Relaxed structures from a DFT study of Fe on W's site beside an adatom of H in free-standing monolayer 2H-WSe2

They can include metastable forms and reference structures, such as a clean host or a free molecule. Learned potentials proposed many of the starting structures, and made any amorphous part.

A slab (FeHSe72W35, charge +2, net moment 1 μB), relaxed in r2SCAN+rVV10:
109
Lattice="19.7951 0 0 -9.8975 17.143 0 0 0 19" pbc="T T F"
Se 0.025 1.929 7.209
Se 3.323 1.918 7.187
Se 6.618 1.911 7.198
Se 9.908 1.908 7.215
Se 13.201 1.9 7.244
Se 14.844 4.748 7.229
Se -1.652 4.761 7.211
Se 1.66 4.799 7.181
Se 4.964 4.776 7.198
Se 8.259 4.768 7.212
Se 11.551 4.761 7.224
Se -3.306 7.612 7.219
Se -0.003 7.625 7.209
Se 3.305 7.629 7.21
Se 6.606 7.626 7.215
Se 9.899 7.623 7.223
Se 13.193 7.616 7.221
Se -4.958 10.474 7.218
Se -1.652 10.475 7.214
Se 1.65 10.479 7.219
Se 4.95 10.478 7.232
Se 8.246 10.482 7.244
Se 11.534 10.48 7.229
Se -6.6 13.331 7.211
Se -3.296 13.327 7.209
Se 0.003 13.332 7.219
Se -8.215 16.2 7.209
Se -4.911 16.181 7.181
Se -1.638 16.191 7.211
Se 1.652 16.19 7.232
Se 16.493 1.855 7.268
Se 3.303 13.336 7.251
Se 6.586 13.335 7.269
Se 9.854 13.355 7.267
Se 4.944 16.179 7.269
Se 8.319 16.231 7.522
Fe 0.249 0.144 8.775
W 1.671 2.906 8.847
W -6.544 17.137 8.847
W 6.603 0.007 8.868
W 9.894 0.007 8.887
W -1.651 2.87 8.891
W 4.966 2.867 8.86
W 8.255 2.86 8.877
W 11.544 2.858 8.896
W 14.849 2.856 8.914
W 0.008 5.714 8.872
W 3.308 5.715 8.868
W 6.604 5.718 8.877
W 9.901 5.716 8.887
W 13.198 5.714 8.892
W 16.495 5.704 8.887
W -1.653 8.569 8.88
W 1.648 8.57 8.879
W 4.953 8.564 8.886
W 8.247 8.567 8.895
W 11.548 8.572 8.892
W 14.841 8.568 8.886
W -3.303 11.426 8.88
W -0.004 11.426 8.884
W 3.292 11.418 8.9
W 6.589 11.416 8.917
W 9.899 11.431 8.914
W 13.188 11.432 8.887
W -8.238 14.277 8.89
W -4.945 14.293 8.872
W -1.651 14.286 8.879
W 1.637 14.285 8.901
W 4.94 14.28 8.943
W 3.284 17.14 8.917
W 8.195 14.203 8.999
W 6.501 17.137 8.999
Se 0.03 1.865 10.458
Se 3.311 1.911 10.511
Se 6.602 1.91 10.537
Se 1.66 4.774 10.542
Se 4.955 4.762 10.537
Se 8.249 4.762 10.547
Se -3.299 7.617 10.55
Se -0.001 7.617 10.543
Se 3.298 7.611 10.544
Se -4.95 10.477 10.55
Se -1.656 10.472 10.548
Se -3.301 13.333 10.543
Se -8.267 16.236 10.458
Se -4.933 16.193 10.543
Se -1.657 16.193 10.544
Se 9.889 1.909 10.557
Se 13.182 1.916 10.575
Se 16.5 1.93 10.601
Se -1.634 4.772 10.553
Se 11.545 4.767 10.559
Se 14.845 4.773 10.566
Se 6.598 7.609 10.557
Se 9.9 7.614 10.559
Se 13.198 7.62 10.558
Se 4.932 10.448 10.568
Se 1.636 10.464 10.556
Se 8.25 10.457 10.575
Se 11.556 10.469 10.566
Se -6.581 13.341 10.553
Se -0.017 13.327 10.556
Se 3.265 13.313 10.578
Se 6.538 13.263 10.632
Se 9.922 13.324 10.601
Se 1.617 16.189 10.569
Se 4.858 16.173 10.632
Se 8.141 16.128 10.74
H 7.261 15.619 11.819

A slab (FeHSe72W35, charge +2, net moment 1 μB), relaxed in r2SCAN+rVV10:
109
Lattice="19.7951 0 0 -9.8975 17.143 0 0 0 19" pbc="T T F"
Se 8.244 10.455 7.649
Se 11.551 10.455 7.648
Se -6.574 13.309 7.636
Se 6.574 13.308 7.637
Se 9.898 13.307 7.642
Se 3.247 1.932 7.737
Se 6.582 1.914 7.687
Se 9.898 1.91 7.674
Se 13.214 1.914 7.686
Se 16.549 1.931 7.737
Se -1.637 4.769 7.736
Se 1.637 4.769 7.736
Se 4.939 4.756 7.702
Se 8.244 4.757 7.676
Se 11.552 4.757 7.676
Se 14.857 4.756 7.701
Se -3.296 7.615 7.685
Se 0 7.613 7.71
Se 3.297 7.615 7.686
Se 6.596 7.606 7.666
Se 9.898 7.604 7.661
Se 13.2 7.606 7.665
Se -4.943 10.466 7.659
Se -1.647 10.475 7.669
Se 1.648 10.475 7.669
Se 4.944 10.466 7.66
Se -3.294 13.336 7.661
Se 0 13.339 7.664
Se 3.295 13.336 7.661
Se -8.248 16.164 7.687
Se -4.952 16.197 7.669
Se -1.653 16.202 7.671
Se 1.654 16.202 7.671
Se 4.953 16.197 7.669
Se 8.25 16.164 7.688
Se 0 1.825 8.008
W 6.59 0.006 9.344
W 9.898 0.006 9.338
W 13.205 0.006 9.343
W 8.247 2.855 9.346
W 11.549 2.855 9.346
W 6.601 5.715 9.349
W 9.898 5.709 9.338
W 13.195 5.715 9.348
W 4.958 8.571 9.337
W 8.248 8.562 9.326
W 11.548 8.562 9.326
W 14.838 8.571 9.336
W -3.3 11.431 9.328
W 0 11.436 9.334
W 3.301 11.431 9.329
W 6.602 11.419 9.319
W 9.898 11.407 9.312
W 13.194 11.42 9.318
W -8.217 14.236 9.307
W 8.218 14.236 9.308
W -4.953 14.28 9.326
W -1.649 14.291 9.33
W 1.65 14.291 9.331
W 4.954 14.28 9.327
Fe 9.898 16.865 9.269
W 4.942 2.854 9.376
W 14.854 2.854 9.375
W -3.305 5.73 9.374
W 0 5.73 9.41
W 3.305 5.73 9.375
W -1.656 8.587 9.353
W 1.656 8.587 9.354
W -6.583 17.137 9.358
W 6.583 17.137 9.358
W -1.691 2.95 9.477
W 1.692 2.949 9.477
Se -8.271 16.164 10.934
Se 8.272 16.164 10.935
Se 6.609 1.9 11.023
Se 9.898 1.903 11.012
Se 13.186 1.9 11.022
Se 4.968 4.771 11.033
Se 8.254 4.762 11.011
Se 11.542 4.762 11.011
Se 14.828 4.771 11.032
Se 6.608 7.624 11.007
Se 9.898 7.617 10.997
Se 13.188 7.624 11.007
Se -3.317 7.654 11.021
Se 0 7.671 11.035
Se 3.317 7.654 11.022
Se -4.954 10.481 10.993
Se -1.653 10.498 11.007
Se 1.654 10.498 11.007
Se 4.955 10.481 10.994
Se 8.251 10.467 10.987
Se 11.545 10.467 10.987
Se -6.589 13.312 10.997
Se -3.298 13.334 10.994
Se 0 13.342 10.998
Se 3.299 13.334 10.995
Se 6.59 13.312 10.998
Se 9.898 13.31 10.97
Se -4.94 16.168 11.013
Se -1.649 16.19 11.003
Se 1.65 16.191 11.003
Se 4.94 16.169 11.013
Se 3.315 1.888 11.071
Se 16.48 1.888 11.07
Se -1.688 4.873 11.105
Se 1.688 4.872 11.105
H -0.005 0.822 11.184
Se 0 2.295 11.364

A slab (FeHSe72W35, charge +2, net moment 3 μB), relaxed in r2SCAN+rVV10:
109
Lattice="19.7951 0 0 -9.8975 17.143 0 0 0 19" pbc="T T F"
Se 3.319 1.918 7.18
Se 6.616 1.907 7.196
Se 9.91 1.904 7.212
Se 13.209 1.894 7.241
Se 0.026 2.015 7.152
Se 14.847 4.744 7.223
Se -1.654 4.786 7.203
Se 1.669 4.827 7.173
Se 4.965 4.779 7.19
Se 8.261 4.762 7.207
Se 11.554 4.753 7.221
Se -3.307 7.62 7.214
Se -0.003 7.642 7.201
Se 3.308 7.64 7.204
Se 6.605 7.621 7.213
Se 9.9 7.615 7.221
Se 13.197 7.61 7.216
Se -4.96 10.475 7.218
Se -1.653 10.482 7.209
Se 1.65 10.487 7.217
Se 4.95 10.48 7.232
Se 8.242 10.468 7.245
Se 11.536 10.466 7.233
Se -6.605 13.326 7.199
Se -3.304 13.331 7.213
Se 0.002 13.336 7.217
Se -8.251 16.191 7.224
Se -4.924 16.181 7.176
Se -1.64 16.19 7.207
Se 1.655 16.188 7.233
Se 16.506 1.847 7.266
Se 3.31 13.337 7.255
Se 6.597 13.332 7.272
Se 9.858 13.32 7.272
Se 4.951 16.174 7.272
Se 8.362 16.235 7.566
Fe 0.288 0.301 8.758
W 1.662 2.928 8.831
W -6.556 17.132 8.839
W 6.597 0 8.864
W 9.892 0.006 8.885
W -1.638 2.891 8.877
W 4.961 2.87 8.852
W 8.256 2.857 8.873
W 11.549 2.851 8.892
W 14.858 2.853 8.909
W 0.011 5.735 8.863
W 3.315 5.729 8.862
W 6.606 5.712 8.872
W 9.902 5.709 8.883
W 13.202 5.709 8.888
W 16.492 5.712 8.882
W -1.654 8.578 8.876
W 1.65 8.577 8.875
W 4.953 8.566 8.884
W 8.247 8.555 8.895
W 11.553 8.555 8.89
W 14.84 8.568 8.883
W -3.304 11.425 8.879
W -0.007 11.431 8.883
W 3.292 11.417 8.901
W 6.587 11.409 8.921
W 9.894 11.408 8.919
W 13.189 11.434 8.889
W 11.55 14.219 8.893
W -4.964 14.297 8.87
W -1.653 14.289 8.878
W 1.637 14.283 8.901
W 4.949 14.278 8.949
W 3.289 17.138 8.918
W 8.208 14.161 9.018
W 6.512 17.122 8.997
Se -8.319 16.241 10.424
Se 0.033 1.932 10.476
Se 3.301 1.913 10.496
Se 6.596 1.909 10.529
Se -1.633 4.791 10.543
Se 1.665 4.793 10.532
Se 4.955 4.762 10.533
Se 8.25 4.756 10.544
Se -3.299 7.622 10.547
Se -0.001 7.629 10.541
Se 3.298 7.618 10.543
Se -4.951 10.476 10.549
Se -1.657 10.477 10.549
Se -3.309 13.337 10.536
Se -4.95 16.197 10.54
Se -1.662 16.194 10.543
Se 9.89 1.907 10.554
Se 13.19 1.914 10.572
Se 16.516 1.925 10.587
Se 11.548 4.759 10.554
Se 14.85 4.768 10.562
Se 6.595 7.601 10.554
Se 9.902 7.604 10.557
Se 13.203 7.61 10.558
Se 4.929 10.445 10.57
Se 8.244 10.438 10.579
Se 1.633 10.468 10.555
Se 11.561 10.45 10.564
Se 6.538 13.248 10.647
Se -6.582 13.337 10.567
Se -0.02 13.33 10.557
Se 3.267 13.313 10.579
Se 9.933 13.281 10.618
Se 1.617 16.188 10.567
Se 4.866 16.172 10.635
Se 8.168 16.113 10.722
H 7.321 15.654 11.848

A slab (FeHSe72W35, charge +2, net moment 3 μB), relaxed in r2SCAN+rVV10:
109
Lattice="19.7951 0 0 -9.8975 17.143 0 0 0 19" pbc="T T F"
Se -6.552 13.283 7.637
Se 6.581 13.319 7.643
Se 9.9 13.308 7.645
Se -8.17 16.113 7.636
Se 3.231 1.924 7.743
Se 6.576 1.913 7.692
Se 9.89 1.91 7.682
Se 13.2 1.92 7.703
Se -1.644 4.761 7.748
Se 1.628 4.768 7.747
Se 4.93 4.753 7.709
Se 8.235 4.758 7.686
Se 11.544 4.759 7.686
Se 14.846 4.768 7.713
Se -3.294 7.614 7.696
Se -0.001 7.608 7.724
Se 3.294 7.616 7.698
Se 6.591 7.606 7.675
Se 9.891 7.604 7.67
Se 13.196 7.609 7.676
Se -4.933 10.457 7.665
Se -1.639 10.473 7.679
Se 1.652 10.475 7.68
Se 4.945 10.469 7.67
Se 8.242 10.458 7.659
Se 11.554 10.451 7.653
Se -3.278 13.326 7.665
Se 0.009 13.336 7.672
Se 3.303 13.342 7.678
Se -4.929 16.184 7.669
Se -1.645 16.198 7.679
Se 1.657 16.204 7.684
Se 4.952 16.203 7.669
Se 8.259 16.199 7.708
Se 16.517 1.948 7.753
Se -0.017 1.784 8.058
W 6.597 0.003 9.348
W 9.898 0.007 9.349
W 9.891 5.711 9.347
W 4.958 8.574 9.347
W 8.244 8.563 9.335
W 11.541 8.563 9.335
W 14.84 8.571 9.346
W -3.294 11.426 9.337
W 0.007 11.436 9.346
W 3.305 11.431 9.341
W 6.601 11.429 9.328
W 9.904 11.409 9.316
W 13.204 11.404 9.324
W -8.192 14.23 9.3
W 8.221 14.248 9.309
W -4.936 14.266 9.328
W -1.641 14.287 9.339
W 1.65 14.293 9.343
W 4.969 14.295 9.338
Fe 10.018 16.747 9.251
W 13.208 0.004 9.358
W 16.435 0.031 9.37
W 4.933 2.848 9.379
W 8.239 2.854 9.354
W 11.531 2.859 9.357
W 14.835 2.87 9.392
W -3.31 5.736 9.388
W -0.006 5.724 9.424
W 3.3 5.727 9.385
W 6.59 5.714 9.357
W 13.184 5.722 9.36
W -1.656 8.587 9.365
W 1.655 8.588 9.365
W -6.57 17.114 9.351
W 1.67 2.95 9.482
W 18.063 2.961 9.507
Se 8.306 16.209 10.908
Se 6.6 1.897 11.028
Se 9.886 1.903 11.024
Se 13.168 1.905 11.033
Se 4.959 4.763 11.04
Se 8.245 4.762 11.019
Se 11.531 4.766 11.023
Se 14.815 4.787 11.047
Se 6.604 7.624 11.017
Se 9.891 7.618 11.007
Se 13.183 7.63 11.017
Se -3.318 7.657 11.034
Se -0.001 7.669 11.046
Se 3.316 7.653 11.031
Se -4.947 10.476 11.005
Se -1.648 10.498 11.018
Se 1.658 10.499 11.02
Se 4.958 10.485 11.006
Se 8.253 10.473 10.992
Se 11.546 10.467 10.995
Se -6.575 13.296 10.997
Se -3.288 13.328 11.003
Se 0.005 13.34 11.012
Se 3.308 13.34 11.001
Se 6.604 13.326 11.006
Se 9.906 13.319 10.965
Se -8.216 16.128 10.955
Se -4.926 16.158 11.013
Se -1.646 16.188 11.011
Se 1.65 16.192 11.015
Se 4.941 16.172 11.039
H 0.001 0.816 11.148
Se 3.297 1.875 11.064
Se 16.438 1.901 11.096
Se -1.7 4.882 11.129
Se 1.683 4.866 11.115
Se -0.028 2.283 11.364

A slab (FeHSe72W35, charge +2, net moment 5 μB), relaxed in r2SCAN+rVV10:
109
Lattice="19.7951 0 0 -9.8975 17.143 0 0 0 19" pbc="T T F"
Se 3.316 1.914 7.159
Se 6.619 1.906 7.184
Se 9.908 1.901 7.206
Se 13.196 1.895 7.241
Se -0.002 1.991 7.153
Se -1.664 4.783 7.192
Se 1.662 4.816 7.164
Se 4.961 4.776 7.182
Se 8.255 4.765 7.199
Se 11.55 4.759 7.215
Se 14.84 4.75 7.225
Se -3.305 7.62 7.21
Se -0.003 7.633 7.2
Se 3.303 7.638 7.196
Se 6.604 7.626 7.207
Se 9.897 7.617 7.217
Se 13.192 7.615 7.21
Se -4.953 10.466 7.212
Se -1.649 10.477 7.201
Se 1.655 10.486 7.211
Se 4.954 10.483 7.23
Se 8.239 10.477 7.239
Se 11.537 10.471 7.225
Se -6.583 13.308 7.176
Se -3.288 13.324 7.202
Se 0.011 13.329 7.211
Se -8.193 16.155 7.177
Se -4.899 16.169 7.158
Se -1.632 16.185 7.194
Se 1.66 16.188 7.226
Se 16.48 1.87 7.261
Se 3.314 13.342 7.253
Se 6.601 13.346 7.263
Se 9.861 13.329 7.267
Se 4.965 16.183 7.269
Se 8.383 16.265 7.574
Fe 0.391 0.268 8.719
W 1.652 2.912 8.814
W 4.956 2.861 8.837
W -6.535 17.12 8.812
W 8.254 2.859 8.864
W 11.538 2.859 8.888
W 14.84 2.858 8.91
W 18.108 2.902 8.876
W -3.301 5.718 8.881
W 0.003 5.719 8.857
W 3.31 5.726 8.853
W 6.601 5.714 8.864
W 9.896 5.708 8.878
W 13.194 5.718 8.885
W -1.652 8.578 8.872
W 1.65 8.576 8.87
W 4.948 8.562 8.879
W 8.246 8.562 8.889
W 11.55 8.563 8.885
W 14.841 8.563 8.879
W -6.597 11.433 8.88
W -3.297 11.421 8.871
W -0.004 11.423 8.878
W 3.295 11.42 8.896
W 6.589 11.424 8.917
W 9.895 11.411 8.91
W 11.586 14.208 8.871
W -4.953 14.283 8.855
W -1.642 14.287 8.869
W 1.638 14.287 8.896
W 4.956 14.283 8.946
W -3.29 17.138 8.852
W -0.006 17.141 8.878
W 3.288 17.132 8.916
W 16.387 0.023 9.009
W 8.2 14.175 9.009
Se 0.011 1.883 10.44
Se -8.283 16.219 10.411
Se 3.295 1.901 10.475
Se 6.594 1.906 10.516
Se 9.883 1.903 10.546
Se -1.637 4.788 10.549
Se 1.659 4.771 10.519
Se 4.949 4.753 10.52
Se 8.242 4.757 10.538
Se -3.297 7.625 10.545
Se 0.001 7.619 10.532
Se 3.294 7.612 10.537
Se 6.594 7.603 10.547
Se -4.945 10.472 10.542
Se -1.654 10.475 10.546
Se -3.299 13.335 10.527
Se -0.015 13.325 10.55
Se -4.939 16.188 10.522
Se -1.659 16.19 10.537
Se 13.173 1.914 10.57
Se 16.491 1.959 10.603
Se 11.542 4.765 10.552
Se 14.84 4.779 10.558
Se 9.899 7.606 10.55
Se 13.197 7.617 10.555
Se 4.933 10.446 10.563
Se 8.244 10.447 10.573
Se 1.638 10.467 10.551
Se 11.563 10.459 10.558
Se -6.566 13.33 10.561
Se 3.269 13.317 10.572
Se 6.545 13.262 10.648
Se 9.942 13.297 10.596
Se 1.618 16.189 10.565
Se 4.865 16.177 10.641
Se 8.174 16.147 10.7
H 7.358 15.681 11.847

A slab (FeHSe72W35, net moment 1 μB), relaxed in r2SCAN+rVV10:
109
Lattice="19.7951 0 0 -9.8975 17.143 0 0 0 19" pbc="T T F"
Se 3.307 1.908 7.213
Se 6.61 1.901 7.235
Se 0.013 2 7.192
Se -1.656 4.784 7.246
Se 1.662 4.824 7.206
Se 4.958 4.773 7.231
Se -0.003 7.643 7.245
Se 3.307 7.641 7.245
Se -4.931 16.174 7.216
Se 9.911 1.9 7.257
Se 13.214 1.893 7.285
Se 16.505 1.852 7.309
Se 14.852 4.744 7.273
Se 8.258 4.759 7.252
Se 11.557 4.753 7.268
Se -3.305 7.623 7.261
Se 6.605 7.622 7.257
Se 9.902 7.614 7.267
Se 13.198 7.611 7.269
Se -4.958 10.475 7.264
Se -1.652 10.483 7.257
Se 1.654 10.49 7.26
Se 4.954 10.485 7.27
Se 8.245 10.469 7.288
Se 11.54 10.469 7.282
Se -6.617 13.328 7.257
Se -3.302 13.329 7.256
Se 0.008 13.337 7.261
Se 3.319 13.341 7.293
Se 6.618 13.346 7.32
Se 9.856 13.307 7.305
Se -8.259 16.178 7.252
Se -1.641 16.187 7.252
Se 1.666 16.187 7.275
Se 4.982 16.18 7.319
Se 8.399 16.247 7.568
Fe 0.282 0.262 8.742
W 9.898 -0.001 8.925
W 11.551 2.85 8.935
W -1.648 2.891 8.915
W 1.651 2.925 8.856
W 4.952 2.862 8.885
W 8.251 2.851 8.912
W -3.297 5.718 8.928
W 0.012 5.734 8.901
W 3.306 5.727 8.898
W 6.599 5.709 8.911
W 9.902 5.706 8.927
W 13.204 5.706 8.934
W -4.949 8.571 8.931
W -1.65 8.578 8.92
W 1.651 8.579 8.915
W 4.951 8.57 8.923
W 8.249 8.555 8.937
W 11.55 8.557 8.937
W -6.596 11.431 8.935
W -3.304 11.427 8.923
W -0.002 11.432 8.925
W 3.3 11.423 8.94
W 11.513 14.217 8.938
W -4.956 14.294 8.911
W -1.65 14.285 8.919
W 1.647 14.283 8.94
W -6.575 17.121 8.869
W -3.306 17.139 8.903
W 14.859 2.851 8.954
W 6.588 11.412 8.957
W 9.893 11.406 8.963
W 4.954 14.279 8.985
W 3.301 17.136 8.956
W 6.567 17.124 9.036
W 8.251 14.195 9.05
Se -8.353 16.253 10.444
Se 0.028 1.876 10.468
Se 3.283 1.903 10.52
Se 6.585 1.904 10.563
Se 9.889 1.902 10.59
Se 13.194 1.908 10.613
Se 16.525 1.929 10.628
Se -1.627 4.785 10.582
Se 1.658 4.778 10.566
Se 4.945 4.753 10.564
Se 8.243 4.751 10.581
Se 11.548 4.756 10.596
Se 14.856 4.767 10.604
Se -3.293 7.624 10.592
Se 0.004 7.626 10.578
Se 3.298 7.616 10.578
Se 6.592 7.6 10.589
Se 9.9 7.602 10.6
Se 13.204 7.611 10.599
Se 8.241 10.441 10.618
Se -4.947 10.478 10.596
Se -1.652 10.479 10.588
Se 1.641 10.471 10.592
Se 4.935 10.451 10.607
Se 11.563 10.454 10.608
Se -6.592 13.345 10.597
Se -3.307 13.339 10.579
Se -0.012 13.332 10.595
Se 3.279 13.318 10.617
Se -4.967 16.198 10.572
Se -1.664 16.193 10.579
Se 1.63 16.188 10.604
Se 6.564 13.265 10.666
Se 9.932 13.275 10.666
Se 4.897 16.179 10.66
Se 8.204 16.123 10.808
H 7.24 15.58 11.808

A slab (FeHSe72W35, net moment 3 μB), relaxed in r2SCAN+rVV10:
109
Lattice="19.7951 0 0 -9.8975 17.143 0 0 0 19" pbc="T T F"
Se 3.304 1.906 7.202
Se 6.611 1.903 7.211
Se 9.906 1.903 7.232
Se -0.001 1.957 7.21
Se -1.659 4.77 7.227
Se 1.654 4.809 7.189
Se 4.954 4.772 7.211
Se 8.254 4.764 7.228
Se 11.549 4.759 7.241
Se -3.305 7.618 7.236
Se -0.004 7.631 7.227
Se 3.303 7.634 7.225
Se 6.602 7.626 7.232
Se 9.897 7.621 7.241
Se 13.194 7.617 7.242
Se -4.952 10.471 7.236
Se -1.648 10.476 7.232
Se 1.654 10.485 7.235
Se 4.952 10.486 7.247
Se -6.595 13.32 7.227
Se -3.29 13.322 7.227
Se 0.01 13.332 7.235
Se -8.203 16.163 7.21
Se -4.905 16.169 7.188
Se -1.634 16.185 7.225
Se 1.66 16.188 7.247
Se 13.198 1.897 7.263
Se 16.475 1.872 7.277
Se 14.843 4.754 7.251
Se 8.243 10.48 7.263
Se 11.539 10.476 7.251
Se 3.316 13.342 7.269
Se 9.859 13.329 7.277
Se 6.609 13.352 7.288
Se 4.97 16.189 7.288
Se 8.389 16.271 7.558
Fe 0.355 0.205 8.766
W 1.645 2.922 8.849
W -6.543 17.105 8.849
W 9.897 0 8.9
W 4.955 2.86 8.865
W 8.248 2.854 8.888
W 11.54 2.858 8.91
W 14.84 2.86 8.931
W 18.098 2.882 8.904
W -3.297 5.719 8.906
W 0.008 5.721 8.885
W 3.3 5.719 8.879
W 6.597 5.714 8.888
W 9.897 5.713 8.901
W 13.193 5.715 8.909
W -4.949 8.571 8.904
W -1.653 8.573 8.897
W 1.649 8.576 8.893
W 4.95 8.57 8.9
W 8.246 8.563 8.91
W 11.547 8.567 8.909
W -6.593 11.427 8.906
W -3.299 11.423 8.897
W 0 11.428 8.9
W 3.296 11.422 8.915
W 6.585 11.422 8.932
W 9.898 11.42 8.931
W 11.545 14.231 8.904
W -4.938 14.288 8.885
W -1.645 14.281 8.893
W 1.643 14.285 8.915
W -3.294 17.14 8.879
W 3.288 17.133 8.932
W 16.415 0.028 9.014
W 8.234 14.2 9.014
W 4.952 14.287 8.957
Se 0.015 1.869 10.46
Se 3.289 1.898 10.5
Se 6.589 1.904 10.542
Se 4.945 4.753 10.542
Se -8.272 16.221 10.46
Se 9.884 1.905 10.565
Se 13.177 1.911 10.587
Se 16.485 1.951 10.623
Se -1.634 4.777 10.569
Se 1.654 4.773 10.553
Se 8.241 4.757 10.556
Se 11.54 4.764 10.572
Se 14.842 4.778 10.579
Se -3.297 7.622 10.569
Se 0.001 7.62 10.556
Se 3.296 7.613 10.555
Se 6.592 7.606 10.566
Se 9.897 7.611 10.572
Se 13.198 7.619 10.572
Se -4.944 10.475 10.569
Se -1.651 10.475 10.564
Se 1.641 10.469 10.57
Se 4.934 10.454 10.582
Se 8.244 10.454 10.587
Se 11.56 10.463 10.579
Se -6.577 13.338 10.569
Se -3.297 13.332 10.555
Se -0.01 13.328 10.57
Se 3.277 13.32 10.589
Se 6.559 13.278 10.643
Se 9.933 13.299 10.623
Se -4.936 16.188 10.553
Se -1.656 16.19 10.555
Se 1.624 16.187 10.582
Se 4.881 16.183 10.643
Se 8.195 16.159 10.72
H 7.322 15.656 11.811

A slab (FeHSe72W35, net moment 1 μB), relaxed in r2SCAN+rVV10:
109
Lattice="19.7951 0 0 -9.8975 17.143 0 0 0 19" pbc="T T F"
Se 13.181 1.904 7.65
Se 16.483 1.912 7.631
Se -0.017 1.996 7.627
Se -1.662 4.827 7.621
Se 14.834 4.777 7.644
Se 4.928 16.176 7.634
Se 3.287 1.84 7.743
Se 6.578 1.892 7.71
Se 9.881 1.901 7.673
Se 4.943 4.739 7.695
Se 1.658 4.779 7.668
Se 8.237 4.754 7.686
Se 11.534 4.763 7.666
Se -3.305 7.644 7.658
Se 0.006 7.641 7.661
Se 3.308 7.621 7.679
Se 6.599 7.612 7.688
Se 9.894 7.618 7.685
Se 13.189 7.626 7.672
Se -4.951 10.487 7.688
Se -1.65 10.49 7.675
Se 1.656 10.483 7.673
Se 4.962 10.476 7.682
Se 8.26 10.475 7.705
Se 11.552 10.476 7.712
Se -3.316 13.341 7.718
Se -0.004 13.336 7.676
Se 3.306 13.329 7.673
Se 6.623 13.331 7.681
Se 9.95 13.321 7.741
Se -4.978 16.175 7.75
Se -1.664 16.187 7.694
Se 1.64 16.188 7.666
Se 8.251 16.181 7.68
Se -6.611 13.349 7.751
Se -8.408 16.253 8.056
Fe 19.468 0.279 9.185
W 9.9 0 9.341
W 13.2 -0.002 9.318
W -1.662 2.935 9.277
W 1.65 2.894 9.344
W 11.541 2.854 9.327
W 14.838 2.867 9.3
W -3.308 5.732 9.312
W -0.011 5.734 9.319
W 3.298 5.717 9.348
W 9.893 5.709 9.343
W 13.194 5.713 9.325
W -4.949 8.57 9.338
W -1.648 8.579 9.329
W 1.653 8.578 9.336
W 4.951 8.572 9.349
W 0.006 11.432 9.34
W 3.306 11.427 9.34
W 1.653 14.285 9.334
W 4.957 14.296 9.331
W 6.563 17.128 9.29
W 4.934 2.849 9.381
W 8.244 2.851 9.354
W 6.591 5.707 9.354
W 8.246 8.56 9.356
W 11.547 8.557 9.355
W -6.579 11.412 9.381
W -3.293 11.419 9.358
W 6.598 11.431 9.357
W 9.903 11.412 9.389
W 8.279 14.22 9.37
W -4.946 14.275 9.417
W -1.639 14.282 9.359
W -3.294 17.134 9.381
W 11.565 14.181 9.498
W -6.541 17.119 9.482
Se -0.04 1.912 10.904
Se 16.5 1.912 10.94
Se 8.311 16.243 10.888
Se 6.605 1.909 11.036
Se 9.908 1.903 11.007
Se 13.205 1.908 10.978
Se -1.664 4.788 10.984
Se 1.628 4.792 11.005
Se 4.941 4.768 11.026
Se 8.248 4.758 11.014
Se 11.551 4.754 10.995
Se 14.847 4.758 10.978
Se -3.296 7.617 10.993
Se -0.002 7.627 10.994
Se 3.295 7.625 11.01
Se 6.592 7.612 11.018
Se 9.897 7.603 11.017
Se 13.204 7.601 11.005
Se -4.926 10.444 11.027
Se 11.557 10.44 11.039
Se -1.634 10.468 11.009
Se 1.656 10.479 11.004
Se 4.947 10.477 11.015
Se 8.233 10.454 11.03
Se -3.264 13.311 11.039
Se 0.019 13.33 11.012
Se 3.308 13.339 10.996
Se 6.587 13.342 11.022
Se -1.619 16.187 11.024
Se 1.664 16.193 10.994
Se 4.956 16.2 10.992
Se 3.269 1.925 11.062
Se -6.537 13.242 11.111
Se 9.866 13.278 11.097
Se -4.862 16.171 11.104
H -9.207 16.733 11.073
Se -7.963 15.985 11.379
